Relaxed structures from a DFT study of B at the coincidence interface of Rh(111) with β-Si3N4(0001)

They can include metastable forms and reference structures, such as a clean host or a free molecule. Learned potentials proposed many of the starting structures, and made any amorphous part.

A periodic cell (BN96Rh124Si72), relaxed in r2SCAN with the first 67 atoms held:
293
Lattice="13.4368 0 0 -6.7184 11.6366 0 0 0 22.7301" pbc="T T T"
Rh 10.272 2.327 1.402
Rh 6.217 4.758 1.366
Rh -0.51 6.887 1.366
Rh 3.595 9.337 1.402
Rh -5.709 11.634 1.366
Rh -0.433 11.614 1.402
Rh -0.466 2.345 1.535
Rh 4.921 2.306 1.535
Rh 8.904 4.659 1.485
Rh 2.261 6.991 1.535
Rh -1.768 9.264 1.485
Rh 6.298 9.356 1.485
Rh 11.728 0.051 1.618
Rh 7.529 2.377 1.618
Rh 0.896 9.215 1.618
Rh 3.647 0.031 1.661
Rh 8.957 0.002 1.681
Rh 2.267 2.318 1.717
Rh -1.8 4.586 1.661
Rh 0.871 4.637 1.717
Rh 3.578 4.687 1.717
Rh -3.114 6.835 1.651
Rh 4.869 7.025 1.661
Rh 7.474 7.039 1.651
Rh -4.362 9.404 1.651
N 11.208 1.064 20.898
N 2.041 1.397 20.892
N 6.912 1.42 20.898
N 4.489 4.951 20.892
N 0.186 5.294 20.892
N 8.804 5.269 20.897
N -2.246 8.872 20.897
N 6.876 9.138 20.897
N 2.033 9.158 20.898
Si 5.164 1.6 20.961
Si -1.199 2.488 20.961
Si 9.484 3.67 20.998
Si -1.53 5.523 21.014
Si 5.545 6.323 21.014
Si 2.751 7.554 20.961
Si 5.152 9.348 20.998
Si -1.201 10.26 20.998
Si -4.018 11.432 21.014
N -2.229 3.908 21.07
N 4.496 7.736 21.07
N -2.269 11.634 21.07
N 2.239 3.881 22.198
N 8.957 0.002 22.286
Si 10.708 0.246 22.33
Si 7.87 1.396 22.33
Si 1.521 2.25 22.301
N -0.155 2.424 22.279
N 4.697 2.535 22.279
Si 4.01 4.075 22.301
Si 1.185 5.318 22.301
N 2.175 6.682 22.279
N -4.48 7.76 22.282
Si 1.574 10 22.33
N 9.006 2.753 22.417
Si 8.342 6.039 22.371
N 6.59 6.101 22.415
N -1.86 6.539 22.415
Si -2.683 8.087 22.371
Si 7.775 9.152 22.371
N 4.597 10.22 22.417
N -0.169 10.305 22.417
N -4.733 10.638 22.415
Rh 6.289 1.536 3.687
Rh 11.624 1.557 3.686
Rh -3.096 8.52 3.748
Rh 2.258 8.562 3.692
Rh 7.617 8.572 3.749
Rh 0.889 1.536 3.768
Rh 3.635 1.555 3.822
Rh 8.962 1.569 3.793
Rh -0.467 3.842 3.828
Rh 4.956 3.882 3.761
Rh 7.611 3.889 3.81
Rh 10.303 3.863 3.807
Rh -1.775 6.196 3.793
Rh 0.889 6.23 3.759
Rh 3.566 6.247 3.822
Rh 6.26 6.204 3.794
Rh 8.933 6.188 3.752
Rh -0.445 8.525 3.807
Rh 4.919 8.553 3.794
Rh -4.466 10.88 3.792
Rh -1.759 10.865 3.804
Rh 0.892 10.858 3.797
Rh 3.603 10.863 3.795
Rh 6.288 10.868 3.812
Rh 2.243 3.893 3.884
Rh 7.631 0.795 5.947
Rh 10.322 0.774 5.948
Rh -4.467 7.762 5.885
Rh -0.452 0.789 5.98
Rh 2.232 0.794 5.951
Rh 4.959 0.797 5.968
Rh 0.882 3.11 6.015
Rh 3.6 3.086 6.008
Rh 6.286 3.092 5.989
Rh 8.975 3.119 5.997
Rh 11.652 3.083 5.994
Rh -3.129 5.44 5.968
Rh -0.417 5.446 5.955
Rh 4.933 5.415 5.95
Rh 7.615 5.432 5.968
Rh 2.262 5.46 6.022
Rh -1.768 7.759 5.972
Rh 0.923 7.772 5.974
Rh 3.576 7.779 5.978
Rh 6.286 7.768 5.96
Rh -5.807 10.099 5.97
Rh -3.122 10.085 5.956
Rh -0.435 10.085 6.001
Rh 2.241 10.085 5.954
Rh 4.95 10.083 5.98
Rh 0.886 0.014 8.137
Rh 3.571 0.031 8.09
Rh 6.264 0.047 8.121
Rh 8.987 0.007 8.113
Rh 6.286 4.633 8.139
Rh -1.73 4.682 8.101
Rh 4.93 6.949 8.09
Rh -3.155 7.018 8.142
Rh -0.385 7.016 8.138
Rh 7.666 7.01 8.132
Rh -4.459 9.269 8.13
Rh 3.574 9.304 8.141
Rh 2.239 2.331 8.166
Rh 10.352 2.318 8.16
Rh 7.667 2.376 8.204
Rh 3.604 4.644 8.154
Rh 0.918 4.677 8.174
Rh 9.008 4.68 8.181
Rh -1.794 9.348 8.174
Rh 0.93 9.316 8.222
Rh 6.283 9.277 8.178
Rh 4.97 11.594 8.186
Rh -0.415 2.333 8.278
Rh 4.934 2.347 8.272
Rh 2.257 6.998 8.298
Rh 6.331 6.214 10.186
Rh -1.789 6.296 10.188
Rh -4.497 10.808 10.174
Rh 9.024 1.586 10.344
Rh 2.255 3.877 10.294
Rh 10.494 3.868 10.289
Rh 4.774 8.399 10.254
Rh 3.568 10.795 10.292
Rh -1.824 11.021 10.299
Rh 0.919 10.988 10.27
Rh 11.655 1.396 10.375
Rh 6.403 1.657 10.383
Rh 3.502 6.096 10.447
Rh 9.01 6.219 10.45
Rh -0.412 8.582 10.391
Rh 0.944 1.465 10.505
Rh 3.562 1.7 10.506
Rh -0.283 3.83 10.528
Rh 4.993 3.937 10.523
Rh 7.698 3.948 10.489
Rh 0.849 6.243 10.538
Rh 7.602 8.498 10.466
Rh -3.145 8.559 10.495
Rh 6.274 10.768 10.464
B 1.265 9.293 11.219
N 2.068 1.361 12.283
Si 9.304 3.672 12.323
N 4.479 4.982 12.278
N 0.125 5.271 12.286
N 8.593 5.252 12.264
Si -1.596 5.571 12.319
Si 5.536 6.368 12.301
Si 2.724 7.416 12.252
N 4.487 7.836 12.345
N -2.274 8.745 12.342
N 6.917 9.272 12.278
Si 5.199 9.483 12.298
Si -1.189 10.061 12.335
Si -4.035 11.364 12.315
N 11.195 1.227 12.393
N 6.751 1.384 12.403
Si 5.063 1.556 12.377
Si -1.212 2.587 12.37
N 11.063 3.96 12.382
N 2.003 9.021 12.37
N -2.252 11.499 12.385
N 2.218 3.876 13.591
N 2.213 11.624 13.617
Si 10.677 0.243 13.675
Si 7.854 1.388 13.681
Si 1.54 2.273 13.676
Si 3.945 4.084 13.678
Si 1.169 5.263 13.681
Si 8.183 6.152 13.692
N 2.225 6.66 13.746
N 8.902 7.741 13.668
Si -2.8 7.921 13.739
Si 7.901 9.176 13.702
Si 1.542 10.016 13.741
N 4.68 10.278 13.742
N -0.193 2.503 13.77
N 4.607 2.469 13.778
N 8.867 2.819 13.756
N -2.064 6.352 13.792
N 6.468 6.359 13.763
N -0.203 10.135 13.759
N -4.512 10.571 13.779
N 1.988 1.412 15.149
N 4.463 4.908 15.15
N 8.687 5.287 15.147
N 4.452 7.764 15.147
N 11.181 1.037 15.167
N 6.915 1.413 15.173
Si 5.171 1.607 15.189
Si -1.218 2.451 15.185
Si 9.414 3.683 15.174
N 11.171 3.867 15.156
N 0.202 5.306 15.155
Si -1.551 5.476 15.197
Si 5.483 6.341 15.187
Si 2.712 7.552 15.168
N -2.267 8.783 15.18
N 2.009 9.164 15.179
N 6.914 9.195 15.16
Si 5.165 9.377 15.169
Si -1.222 10.197 15.184
Si -4.005 11.446 15.19
N -2.252 11.63 15.156
Si 10.689 0.189 16.6
Si 7.903 1.414 16.601
Si 1.515 2.264 16.593
N -0.236 2.439 16.62
N 4.699 2.464 16.625
N 8.927 2.847 16.625
N 2.223 3.875 16.58
Si 3.973 4.067 16.596
Si 1.183 5.294 16.595
Si 8.227 6.144 16.598
N -2.024 6.338 16.64
N 6.475 6.321 16.624
N 2.212 6.722 16.613
N 8.936 7.753 16.604
Si -2.753 7.943 16.62
Si 7.898 9.175 16.602
Si 1.517 10.024 16.612
N -0.237 10.188 16.625
N 4.696 10.221 16.623
N -4.509 10.605 16.633
N 2.223 11.632 16.591
N 11.201 1.024 18.045
N 1.991 1.406 18.039
N 6.932 1.436 18.049
N 4.487 4.906 18.039
N 0.209 5.32 18.043
N 8.709 5.287 18.042
N 1.991 9.167 18.049
N 6.925 9.195 18.05
Si 5.178 1.606 18.065
Si -1.212 2.458 18.063
Si 9.44 3.686 18.072
N 11.186 3.879 18.087
Si -1.544 5.49 18.089
Si 5.513 6.337 18.083
Si 2.723 7.563 18.057
N 4.47 7.755 18.082
N -2.237 8.787 18.056
Si 5.174 9.365 18.072
Si -1.212 10.217 18.077
Si -4.003 11.439 18.084
N -2.252 11.633 18.086
N 8.953 0 19.508
Si 10.702 0.182 19.483
Si 7.921 1.424 19.481
Si 1.519 2.267 19.476
N -0.231 2.451 19.492
N 4.703 2.459 19.496
N 8.957 2.844 19.524
N 2.234 3.879 19.489
Si 3.987 4.066 19.478
Si 1.197 5.304 19.476
Si 8.252 6.143 19.49
N 6.503 6.317 19.528
N -2.014 6.356 19.535
N 2.231 6.727 19.493
N 8.951 7.757 19.513
Si -2.739 7.958 19.498
Si 7.904 9.17 19.491
Si 1.518 10.03 19.483
N -0.23 10.218 19.522
N 4.693 10.211 19.523
N -4.508 10.599 19.533

A slab (BN96Rh125Si72), relaxed in r2SCAN with the first 67 atoms held:
294
Lattice="13.4368 0 0 -6.7184 11.6366 0 0 0 34" pbc="T T F"
N 11.208 1.063 15.329
N 2.041 1.396 15.323
N 6.912 1.42 15.329
N 4.489 4.951 15.323
N 0.187 5.293 15.323
N 8.804 5.268 15.328
N -2.246 8.872 15.328
N 6.876 9.137 15.328
N 2.033 9.157 15.329
Si 5.164 1.599 15.392
Si -1.199 2.487 15.392
Si 9.484 3.669 15.429
Si -1.53 5.523 15.445
Si 5.546 6.323 15.445
Si 2.751 7.554 15.392
Si 5.152 9.348 15.429
Si -1.201 10.26 15.429
Si -4.018 11.432 15.445
N -2.229 3.907 15.501
N 4.496 7.736 15.501
N -2.269 11.634 15.501
N 2.239 3.88 16.629
N 8.957 0.001 16.717
Si 1.521 2.249 16.732
N -0.155 2.424 16.71
N 4.697 2.535 16.71
Si 4.01 4.074 16.732
Si 1.185 5.317 16.732
N 2.175 6.682 16.71
N -4.48 7.759 16.713
Si 10.708 0.245 16.761
Si 7.87 1.396 16.761
N 9.006 2.753 16.848
Si 8.342 6.039 16.802
N 6.59 6.101 16.846
N -1.86 6.539 16.846
Si -2.683 8.087 16.802
Si 7.775 9.151 16.802
Si 1.574 9.999 16.761
N 4.597 10.22 16.848
N -0.169 10.304 16.848
N -4.733 10.638 16.846
Rh 6.217 4.757 18.527
Rh -0.51 6.887 18.527
Rh -5.709 11.633 18.527
Rh 10.272 2.327 18.563
Rh 8.904 4.658 18.646
Rh -1.767 9.263 18.646
Rh 3.595 9.336 18.563
Rh 6.298 9.356 18.646
Rh -0.433 11.614 18.563
Rh -0.466 2.344 18.696
Rh 4.921 2.306 18.696
Rh 2.261 6.99 18.696
Rh 3.647 0.03 18.823
Rh 8.957 0.001 18.842
Rh 11.728 0.05 18.779
Rh 7.529 2.376 18.779
Rh -1.799 4.586 18.823
Rh -3.114 6.835 18.813
Rh 4.869 7.025 18.823
Rh 7.474 7.038 18.813
Rh 0.896 9.214 18.779
Rh -4.362 9.404 18.813
Rh 2.267 2.317 18.878
Rh 0.871 4.637 18.878
Rh 3.578 4.686 18.878
N 4.478 -0.001 6.502
N -2.242 3.881 6.502
N 4.48 7.76 6.502
N 11.189 1.039 6.701
N 2.023 1.425 6.703
N 6.942 1.415 6.701
N 4.473 4.921 6.703
N 0.22 5.295 6.703
N 8.74 5.308 6.708
N -2.248 8.797 6.708
N 2.022 9.186 6.701
N 6.943 9.173 6.708
Si 5.361 1.446 6.944
Si 12.006 2.394 6.943
Si 2.786 7.801 6.943
Si 2.787 0.04 6.952
Si 9.503 3.922 6.95
Si -1.36 5.325 6.952
Si 5.29 6.274 6.952
Si 5.361 9.204 6.95
Si -1.43 10.15 6.95
N 8.957 0.001 8.095
Si 10.698 0.184 8.064
Si 7.929 1.417 8.064
Si 1.528 2.28 8.065
N 2.239 3.88 8.096
Si 3.98 4.064 8.064
Si 1.209 5.296 8.064
Si 8.245 6.16 8.071
N -4.48 7.759 8.103
Si -2.739 7.942 8.071
Si 7.929 9.175 8.071
Si 1.527 10.039 8.064
N 4.666 2.42 8.159
N -0.239 2.508 8.159
N 9.008 2.833 8.166
N -2.054 6.299 8.169
N 6.48 6.388 8.169
N 2.29 6.712 8.159
N 4.666 10.178 8.166
N -0.239 10.266 8.166
N -4.428 10.59 8.169
N 4.478 0.001 9.573
N 11.226 0.994 9.583
N 1.965 1.418 9.584
N 6.963 1.469 9.583
Si 5.214 1.614 9.627
Si -1.211 2.436 9.627
Si 9.432 3.711 9.636
N -2.241 3.88 9.573
N 4.508 4.875 9.584
N 0.243 5.348 9.584
N 8.683 5.298 9.59
Si -1.506 5.494 9.639
Si 5.509 6.316 9.639
Si 2.714 7.59 9.627
N 4.479 7.759 9.572
N -2.211 8.752 9.59
N 1.964 9.177 9.583
N 6.962 9.227 9.59
Si 5.214 9.372 9.637
Si -1.211 10.194 9.637
Si -4.005 11.467 9.639
N 8.957 0.001 11.034
Si 10.702 0.186 11.024
Si 7.925 1.42 11.025
Si 1.527 2.274 11.025
N 2.239 3.88 11.037
Si 3.985 4.066 11.025
Si 1.204 5.299 11.025
Si 8.246 6.154 11.033
N -4.48 7.759 11.044
Si -2.735 7.946 11.033
Si 7.923 9.177 11.033
Si 1.526 10.034 11.025
N -0.227 2.454 11.05
N 4.707 2.458 11.05
N 8.956 2.85 11.064
N -2.012 6.338 11.067
N 6.493 6.333 11.067
N 2.236 6.729 11.05
N -0.228 10.212 11.064
N 4.706 10.215 11.064
N -4.483 10.606 11.067
N 4.475 -0.001 12.518
N 11.214 1.024 12.472
N 1.995 1.408 12.472
N 6.943 1.444 12.472
Si 5.189 1.607 12.495
Si -1.205 2.461 12.495
Si 9.451 3.693 12.513
N -2.24 3.884 12.518
N 4.501 4.905 12.472
N 0.22 5.327 12.472
N 8.72 5.291 12.48
Si -1.53 5.494 12.521
Si 5.521 6.337 12.52
Si 2.732 7.572 12.495
N 4.481 7.757 12.518
N -2.224 8.787 12.48
N 1.996 9.172 12.472
N 6.939 9.199 12.48
Si 5.189 9.364 12.513
Si -1.205 10.22 12.513
Si -3.993 11.446 12.521
N 8.957 0.001 13.94
Si 10.706 0.185 13.911
Si 7.924 1.424 13.911
Si 1.523 2.269 13.908
N -0.227 2.453 13.924
N 4.707 2.458 13.924
N 2.239 3.88 13.927
Si 3.992 4.066 13.908
Si 1.202 5.305 13.908
Si 8.258 6.146 13.924
N 2.236 6.729 13.924
N -4.48 7.759 13.948
Si -2.733 7.96 13.924
Si 7.91 9.171 13.924
Si 1.524 10.032 13.911
N 8.962 2.843 13.956
N 6.509 6.32 13.964
N -2.008 6.358 13.964
N -0.225 10.221 13.956
N 4.698 10.213 13.956
N -4.502 10.6 13.964
Rh 6.286 1.526 20.85
Rh 11.615 1.543 20.849
Rh 0.886 1.52 20.912
Rh 4.947 3.885 20.922
Rh 0.876 6.221 20.923
Rh 8.921 6.186 20.914
Rh -3.104 8.507 20.912
Rh 2.248 8.555 20.851
Rh 4.914 8.553 20.948
Rh 7.616 8.568 20.913
Rh 3.632 1.538 20.977
Rh 8.95 1.555 20.958
Rh -0.479 3.839 20.978
Rh 2.236 3.874 21.031
Rh 7.597 3.89 20.963
Rh 10.284 3.854 20.952
Rh -1.786 6.185 20.962
Rh 3.564 6.25 20.979
Rh 6.25 6.205 20.964
Rh -0.453 8.51 20.969
Rh 0.888 10.848 20.961
Rh -4.466 10.871 20.964
Rh -1.764 10.852 20.955
Rh 3.588 10.855 20.962
Rh 6.289 10.861 20.968
Rh -0.44 0.773 23.134
Rh 2.241 0.775 23.148
Rh 4.938 0.777 23.134
Rh 7.614 0.775 23.13
Rh 10.307 0.772 23.12
Rh 6.265 3.104 23.134
Rh 8.946 3.104 23.144
Rh 11.636 3.083 23.141
Rh -0.451 5.413 23.141
Rh 4.919 5.428 23.149
Rh 7.594 5.434 23.15
Rh 10.29 5.417 23.131
Rh 0.889 7.744 23.139
Rh 3.573 7.767 23.142
Rh 6.266 7.768 23.129
Rh 8.957 7.752 23.093
Rh -3.13 10.075 23.123
Rh -0.453 10.07 23.149
Rh 2.235 10.08 23.134
Rh 4.944 10.088 23.137
Rh 0.886 3.098 23.167
Rh 3.585 3.09 23.164
Rh 2.244 5.427 23.16
Rh -1.792 7.735 23.154
Rh -5.807 10.09 23.154
Rh 0.889 -0.001 25.32
Rh -0.461 2.319 25.309
Rh 2.24 2.322 25.333
Rh 4.934 2.315 25.309
Rh 7.609 2.312 25.325
Rh 10.291 2.317 25.302
Rh -1.799 4.646 25.322
Rh 0.893 4.65 25.342
Rh 6.266 4.643 25.32
Rh 8.952 4.648 25.316
Rh 3.578 4.651 25.334
Rh -3.141 6.974 25.3
Rh -0.438 6.979 25.326
Rh 2.233 6.989 25.311
Rh 4.92 6.985 25.324
Rh 7.613 6.986 25.293
Rh -4.472 9.298 25.298
Rh -1.786 9.306 25.321
Rh 0.898 9.304 25.337
Rh 3.578 9.315 25.303
Rh 6.269 9.305 25.317
Rh -3.127 11.626 25.327
Rh -0.446 11.62 25.308
Rh 2.24 11.623 25.317
Rh 4.92 11.634 25.325
Rh 0.893 1.55 27.473
Rh 3.578 1.55 27.478
Rh 6.254 1.562 27.479
Rh 8.968 1.564 27.476
Rh 11.646 1.557 27.47
Rh -0.459 3.865 27.479
Rh 2.24 3.867 27.491
Rh 4.926 3.874 27.474
Rh 7.61 3.883 27.473
Rh 10.296 3.876 27.474
Rh -1.803 6.185 27.468
Rh 0.895 6.17 27.472
Rh 3.594 6.188 27.486
Rh 6.277 6.198 27.457
Rh 8.948 6.202 27.458
Rh -3.165 8.53 27.471
Rh -0.54 8.481 27.535
Rh 2.334 8.483 27.531
Rh 4.951 8.533 27.485
Rh 7.615 8.527 27.459
Rh -4.496 10.86 27.46
Rh -1.828 10.875 27.474
Rh 3.614 10.879 27.47
Rh 6.281 10.86 27.476
Rh 0.894 10.955 27.529
B 0.896 9.3 28.585

A slab (BN96Rh125Si72), relaxed in r2SCAN with the first 67 atoms held:
294
Lattice="13.4368 0 0 -6.7184 11.6366 0 0 0 34" pbc="T T F"
N 11.208 1.063 15.329
N 2.041 1.396 15.323
N 6.912 1.42 15.329
N 4.489 4.951 15.323
N 0.187 5.293 15.323
N 8.804 5.268 15.328
N -2.246 8.872 15.328
N 6.876 9.137 15.328
N 2.033 9.157 15.329
Si 5.164 1.599 15.392
Si -1.199 2.487 15.392
Si 9.484 3.669 15.429
Si -1.53 5.523 15.445
Si 5.546 6.323 15.445
Si 2.751 7.554 15.392
Si 5.152 9.348 15.429
Si -1.201 10.26 15.429
Si -4.018 11.432 15.445
N -2.229 3.907 15.501
N 4.496 7.736 15.501
N -2.269 11.634 15.501
N 2.239 3.88 16.629
N 8.957 0.001 16.717
Si 1.521 2.249 16.732
N -0.155 2.424 16.71
N 4.697 2.535 16.71
Si 4.01 4.074 16.732
Si 1.185 5.317 16.732
N 2.175 6.682 16.71
N -4.48 7.759 16.713
Si 10.708 0.245 16.761
Si 7.87 1.396 16.761
N 9.006 2.753 16.848
Si 8.342 6.039 16.802
N 6.59 6.101 16.846
N -1.86 6.539 16.846
Si -2.683 8.087 16.802
Si 7.775 9.151 16.802
Si 1.574 9.999 16.761
N 4.597 10.22 16.848
N -0.169 10.304 16.848
N -4.733 10.638 16.846
Rh 6.217 4.757 18.527
Rh -0.51 6.887 18.527
Rh -5.709 11.633 18.527
Rh 10.272 2.327 18.563
Rh 8.904 4.658 18.646
Rh -1.767 9.263 18.646
Rh 3.595 9.336 18.563
Rh 6.298 9.356 18.646
Rh -0.433 11.614 18.563
Rh -0.466 2.344 18.696
Rh 4.921 2.306 18.696
Rh 2.261 6.99 18.696
Rh 3.647 0.03 18.823
Rh 8.957 0.001 18.842
Rh 11.728 0.05 18.779
Rh 7.529 2.376 18.779
Rh -1.799 4.586 18.823
Rh -3.114 6.835 18.813
Rh 4.869 7.025 18.823
Rh 7.474 7.038 18.813
Rh 0.896 9.214 18.779
Rh -4.362 9.404 18.813
Rh 2.267 2.317 18.878
Rh 0.871 4.637 18.878
Rh 3.578 4.686 18.878
N 4.478 -0.001 6.501
N 11.195 3.881 6.501
N 4.48 7.76 6.501
N 11.188 1.039 6.701
N 2.023 1.425 6.703
N 6.942 1.414 6.701
N 4.473 4.921 6.703
N 0.22 5.295 6.703
N 8.74 5.308 6.707
N -2.248 8.796 6.707
N 2.022 9.186 6.701
N 6.943 9.172 6.707
Si 5.36 1.446 6.943
Si 12.006 2.394 6.943
Si 9.504 3.922 6.95
Si 2.786 7.801 6.943
Si 5.361 9.204 6.95
Si -1.43 10.15 6.95
Si 2.787 0.04 6.951
Si -1.36 5.325 6.951
Si 5.29 6.274 6.951
N 8.957 0.001 8.095
Si 10.698 0.184 8.064
Si 7.929 1.417 8.064
Si 1.528 2.28 8.064
N 2.239 3.88 8.095
Si 3.98 4.064 8.064
Si 1.208 5.296 8.064
Si 8.245 6.16 8.07
N -4.48 7.759 8.103
Si -2.739 7.942 8.07
Si 7.928 9.175 8.071
Si 1.527 10.039 8.064
N 4.666 2.42 8.159
N -0.239 2.508 8.158
N 9.008 2.833 8.166
N -2.054 6.299 8.169
N 6.48 6.388 8.169
N 2.29 6.712 8.159
N 4.666 10.178 8.166
N -0.239 10.266 8.166
N -4.428 10.589 8.169
N 4.478 0.001 9.572
N 11.226 0.994 9.582
N 1.965 1.417 9.584
N 6.963 1.469 9.583
Si 5.214 1.614 9.627
Si -1.211 2.436 9.627
Si 9.432 3.71 9.636
N -2.241 3.88 9.572
N 4.508 4.875 9.584
N 0.243 5.348 9.584
N 8.683 5.297 9.59
Si -1.506 5.494 9.639
Si 5.509 6.316 9.639
Si 2.714 7.59 9.627
N 4.479 7.759 9.572
N -2.211 8.752 9.59
N 1.964 9.177 9.583
N 6.962 9.227 9.59
Si 5.214 9.372 9.636
Si -1.211 10.194 9.636
Si -4.005 11.467 9.639
N 8.957 0.001 11.034
Si 10.702 0.186 11.024
Si 7.925 1.42 11.024
Si 1.527 2.274 11.025
N 2.239 3.88 11.037
Si 3.985 4.066 11.025
Si 1.204 5.299 11.025
Si 8.246 6.154 11.032
N 2.237 6.728 11.05
N -4.48 7.759 11.044
Si -2.735 7.946 11.032
Si 7.923 9.177 11.032
Si 1.526 10.034 11.024
N -0.227 2.454 11.05
N 4.707 2.458 11.05
N 8.956 2.85 11.063
N -2.013 6.338 11.067
N 6.493 6.333 11.067
N -0.227 10.213 11.063
N 4.706 10.214 11.063
N -4.483 10.606 11.067
N 4.475 -0.001 12.518
N 11.214 1.024 12.472
N 1.995 1.408 12.472
N 6.943 1.444 12.472
Si 5.189 1.607 12.495
Si -1.205 2.461 12.495
Si 9.451 3.693 12.512
N -2.24 3.884 12.518
N 4.502 4.904 12.472
N 0.22 5.327 12.472
N 8.719 5.291 12.479
Si -1.53 5.494 12.52
Si 5.521 6.337 12.52
Si 2.732 7.572 12.495
N 4.481 7.757 12.518
N -2.224 8.787 12.479
N 1.996 9.172 12.472
N 6.939 9.199 12.479
Si 5.189 9.364 12.512
Si -1.205 10.22 12.512
Si -3.993 11.446 12.52
N 8.957 0.001 13.94
Si 10.706 0.185 13.911
Si 7.924 1.424 13.911
Si 1.523 2.269 13.908
N -0.227 2.453 13.924
N 4.707 2.458 13.924
N 2.239 3.88 13.926
Si 3.992 4.066 13.908
Si 1.202 5.305 13.908
Si 8.258 6.146 13.924
N 2.236 6.729 13.924
N -4.48 7.759 13.948
Si -2.733 7.96 13.924
Si 7.91 9.171 13.924
Si 1.524 10.032 13.911
N 8.962 2.843 13.956
N 6.509 6.32 13.964
N -2.009 6.358 13.964
N -0.225 10.221 13.956
N 4.698 10.213 13.956
N -4.502 10.6 13.964
Rh 11.612 1.543 20.85
Rh 0.885 1.521 20.921
Rh 6.29 1.525 20.851
Rh 4.95 3.886 20.918
Rh 0.875 6.221 20.922
Rh 8.921 6.186 20.913
Rh -3.104 8.507 20.913
Rh 2.248 8.556 20.852
Rh 4.915 8.555 20.949
Rh 7.616 8.568 20.912
Rh 3.634 1.537 20.974
Rh 8.952 1.554 20.959
Rh -0.482 3.837 20.976
Rh 2.237 3.878 21.03
Rh 7.599 3.891 20.962
Rh 10.284 3.852 20.951
Rh -1.787 6.184 20.963
Rh 6.251 6.206 20.964
Rh 3.566 6.253 20.98
Rh -0.453 8.509 20.965
Rh 0.891 10.847 20.963
Rh -4.468 10.871 20.96
Rh -1.763 10.85 20.954
Rh 3.589 10.855 20.966
Rh 6.286 10.857 20.968
Rh -0.433 0.777 23.115
Rh 2.243 0.774 23.143
Rh 4.934 0.778 23.123
Rh 7.613 0.774 23.132
Rh 10.304 0.766 23.131
Rh 6.266 3.106 23.132
Rh 8.947 3.103 23.144
Rh 11.636 3.084 23.142
Rh -0.45 5.418 23.147
Rh 4.92 5.428 23.147
Rh 10.288 5.416 23.13
Rh 0.89 7.745 23.139
Rh 3.571 7.767 23.145
Rh 6.266 7.769 23.13
Rh 8.957 7.752 23.091
Rh -3.122 10.074 23.13
Rh 2.233 10.077 23.145
Rh 0.885 3.099 23.162
Rh 3.585 3.09 23.161
Rh 2.243 5.422 23.152
Rh 7.595 5.434 23.151
Rh -1.79 7.734 23.153
Rh -5.807 10.091 23.154
Rh -0.45 10.068 23.15
Rh 4.936 10.086 23.151
Rh 0.889 0 25.318
Rh 11.649 0.003 25.308
Rh -0.458 2.317 25.307
Rh 2.241 2.321 25.331
Rh 4.933 2.314 25.307
Rh 7.611 2.31 25.327
Rh 10.292 2.312 25.308
Rh -1.798 4.642 25.32
Rh 0.894 4.646 25.336
Rh 3.578 4.65 25.333
Rh 6.266 4.642 25.319
Rh 8.953 4.647 25.314
Rh -3.143 6.972 25.294
Rh -0.441 6.979 25.327
Rh 2.241 6.981 25.297
Rh 4.92 6.986 25.327
Rh 7.612 6.986 25.293
Rh -4.472 9.299 25.295
Rh -1.785 9.301 25.324
Rh 0.903 9.305 25.339
Rh 3.58 9.313 25.324
Rh 6.266 9.306 25.323
Rh -3.128 11.628 25.319
Rh -0.45 11.631 25.289
Rh 2.239 11.624 25.329
Rh 0.9 1.549 27.471
Rh 3.58 1.545 27.475
Rh 6.264 1.548 27.468
Rh 8.955 1.577 27.479
Rh 11.645 1.558 27.468
Rh -0.453 3.87 27.48
Rh 2.238 3.871 27.487
Rh 4.923 3.873 27.474
Rh 7.609 3.881 27.474
Rh 10.299 3.881 27.471
Rh -1.797 6.198 27.457
Rh 0.889 6.197 27.47
Rh 3.588 6.2 27.474
Rh 6.275 6.195 27.457
Rh 8.955 6.202 27.454
Rh -3.148 8.526 27.459
Rh -0.483 8.507 27.491
Rh 4.96 8.512 27.487
Rh 7.625 8.527 27.459
Rh -4.483 10.859 27.457
Rh -1.804 10.854 27.476
Rh 6.284 10.859 27.478
Rh 2.24 8.454 27.581
Rh 0.82 10.891 27.568
Rh 3.662 10.896 27.572
B 2.243 10.1 28.66
